Relaxed surfaces of BSI (Pca21)

Miller indices refer to the conventional cell with roughly a = 5.7 Å, b = 8.7 Å, c = 5.3 Å. A slab's termination, or an adsorbate's site, needn't be the most stable one. Unless it was free, the lattice is the bulk crystal's, which may come from another functional.

A (120) slab (12 B, 12 I and 12 S atoms), relaxed in r2SCAN+rVV10 with the first 14 atoms held:
36
Lattice="5.2956 0 0 0 14.4105 0 0 0 25.8548" pbc="T T F"
I 4.78 3.278 10.609
I 2.132 9.75 11.776
S 1.977 13.703 12.036
B 5.294 13.664 12.166
I 2.132 5.661 12.417
B 5.294 2.518 12.612
S 1.977 2.404 12.685
B 2.646 0.673 13.243
S 4.625 0.787 13.17
I 4.78 11.94 13.437
B 2.646 3.937 13.689
S 4.625 3.898 13.818
I 4.78 7.851 14.079
I 2.132 14.323 15.245
I 4.795 12.782 7.064
S 1.873 9.42 8.394
I 2.147 1.092 8.893
B 0.22 9.215 9.058
I 4.677 7.278 9.211
B 0.011 12.332 9.166
S 1.98 12.293 9.258
B 2.585 10.532 9.765
S 4.584 10.644 9.779
B 2.642 13.815 10.226
S 4.625 13.756 10.33
S 1.977 3.845 15.525
B 5.289 3.787 15.629
S 1.936 6.957 16.076
B 5.233 7.07 16.09
S 4.628 5.309 16.596
I 2.029 10.323 16.644
B 2.659 5.269 16.688
B 2.867 8.386 16.797
I 4.795 2.099 16.962
S 4.521 8.181 17.461
I 2.147 4.819 18.79

A (130) slab (16 B, 16 I and 16 S atoms), relaxed in r2SCAN+rVV10 with the first 22 atoms held:
48
Lattice="5.2956 0 0 0 19.2981 0 0 0 27.2176" pbc="T T F"
B 5.294 4.603 11.838
S 1.977 1.327 11.851
S 1.977 4.504 11.929
B 5.294 1.312 11.985
I 4.78 10.113 12.322
I 2.132 16.69 12.305
B 2.646 6.193 12.642
S 4.625 3.001 12.698
B 2.646 2.902 12.789
S 4.625 6.178 12.776
I 4.78 19.143 13.546
I 2.132 12.783 13.672
S 1.977 6.45 14.442
B 5.294 9.725 14.428
S 1.977 9.626 14.52
B 5.294 6.434 14.576
I 2.132 2.514 14.896
I 4.78 15.236 14.912
B 2.646 11.315 15.232
S 4.625 8.123 15.288
B 2.646 8.024 15.38
S 4.625 11.3 15.367
I 4.795 18.82 7.126
I 2.149 2.525 8.43
S 1.874 15.754 9.039
B 0.011 18.758 9.275
S 1.98 18.736 9.373
I 4.782 4.973 9.733
B 0.22 15.673 9.729
B 2.642 1.11 10.049
S 4.626 1.071 10.162
I 4.678 13.795 10.231
B 2.585 17.095 10.187
S 4.584 17.208 10.181
I 2.134 7.657 11.081
I 4.782 4.97 16.136
S 1.936 14.717 17.036
B 5.233 14.831 17.031
I 2.03 18.13 16.987
S 1.978 11.556 17.056
B 5.29 11.518 17.168
I 2.134 7.654 17.484
B 2.868 16.252 17.489
S 4.628 13.19 17.845
B 2.659 13.167 17.942
S 4.522 16.172 18.179
I 4.797 10.103 18.788
I 2.147 13.105 20.092

A (010) slab (8 B, 8 I and 8 S atoms), relaxed in r2SCAN+rVV10:
24
Lattice="5.2956 0 0 0 5.7402 0 0 0 28.7169" pbc="T T F"
I 2.133 0.062 7.136
I 4.78 2.808 7.136
B 5.294 3.414 9.186
B 2.646 5.196 9.186
S 1.976 3.367 9.315
S 4.624 5.243 9.315
S 1.976 0.497 10.677
S 4.624 2.373 10.677
B 5.293 0.545 10.806
B 2.645 2.326 10.806
I 2.133 2.929 12.862
I 4.781 5.681 12.862
I 2.133 0.059 15.855
I 4.781 2.811 15.855
B 5.293 3.415 17.911
B 2.645 5.196 17.911
S 1.976 3.367 18.04
S 4.624 5.243 18.04
S 1.976 0.497 19.402
S 4.624 2.373 19.402
B 5.294 0.544 19.531
B 2.646 2.326 19.531
I 2.133 2.932 21.581
I 4.78 5.678 21.581
